Relaxed structures: Ti2SiAs3

One point defect at a time was put into Ti2SiAs3: As-on-Si antisite; As vacancy (8-fold site). The perfect cell has 48 atoms. Its lattice was held, and the atoms relaxed.

A neutral As-on-Si antisite in Ti2SiAs3 (P-4m2), 48-atom cell, relaxed in r2SCAN:
{"group": "I-42m", "cell": {"a": 9.957, "c": 15.63}, "sites": [["As", "2a", 0, 0, 0], ["As", "8f", 0, 0.2567, 0], ["As", "8g", 0, 0.2496, 0.5], ["As", "8i", 0.1248, 0.1248, 0.3062], ["As", "8i", 0.1249, 0.1249, 0.8059], ["As", "16j", 0.125, 0.3748, 0.1936], ["Si", "2b", 0, 0, 0.5], ["Si", "4c", 0, 0.5, 0], ["Si", "8i", 0.2496, 0.2496, 0.4997], ["Ti", "8i", 0.125, 0.125, 0.6306], ["Ti", "8i", 0.1258, 0.1258, 0.1302], ["Ti", "16j", 0.1245, 0.3745, 0.3692]]}

A neutral As-on-Si antisite in Ti2SiAs3 (P-4m2), 48-atom cell, relaxed in PBEsol:
{"group": "I-42m", "cell": {"a": 9.882, "c": 15.467}, "sites": [["As", "2a", 0, 0, 0], ["As", "8f", 0, 0.2563, 0], ["As", "8g", 0, 0.2497, 0.5], ["As", "8i", 0.1247, 0.1247, 0.3056], ["As", "8i", 0.1251, 0.1251, 0.8053], ["As", "16j", 0.125, 0.3749, 0.1942], ["Si", "2b", 0, 0, 0.5], ["Si", "4c", 0, 0.5, 0], ["Si", "8i", 0.2497, 0.2497, 0.4996], ["Ti", "8i", 0.1251, 0.1251, 0.6301], ["Ti", "8i", 0.1255, 0.1255, 0.1296], ["Ti", "16j", 0.1246, 0.3746, 0.3697]]}

A neutral As vacancy (8-fold site) in Ti2SiAs3 (P-4m2), 48-atom cell, relaxed in r2SCAN:
{"group": "I-42m", "cell": {"a": 9.957, "c": 15.63}, "sites": [["As", "2b", 0, 0, 0.5], ["As", "4c", 0, 0.5, 0], ["As", "8i", 0.1222, 0.1222, 0.1891], ["As", "8i", 0.1256, 0.1256, 0.6935], ["As", "8i", 0.2492, 0.2492, 0.5005], ["As", "16j", 0.1246, 0.3752, 0.306], ["Si", "8f", 0, 0.2308, 0], ["Si", "8g", 0, 0.2504, 0.5], ["Ti", "8i", 0.125, 0.125, 0.3685], ["Ti", "8i", 0.1281, 0.1281, 0.8688], ["Ti", "16j", 0.1246, 0.3747, 0.1304]]}

A neutral As vacancy (8-fold site) in Ti2SiAs3 (P-4m2), 48-atom cell, relaxed in PBEsol:
{"group": "I-42m", "cell": {"a": 9.882, "c": 15.467}, "sites": [["As", "2b", 0, 0, 0.5], ["As", "4c", 0, 0.5, 0], ["As", "8i", 0.1224, 0.1224, 0.1901], ["As", "8i", 0.1258, 0.1258, 0.6934], ["As", "8i", 0.2494, 0.2494, 0.5001], ["As", "16j", 0.1243, 0.3751, 0.3057], ["Si", "8f", 0, 0.2278, 0], ["Si", "8g", 0, 0.2506, 0.5], ["Ti", "8i", 0.1249, 0.1249, 0.369], ["Ti", "8i", 0.1282, 0.1282, 0.8685], ["Ti", "16j", 0.1244, 0.3742, 0.1298]]}
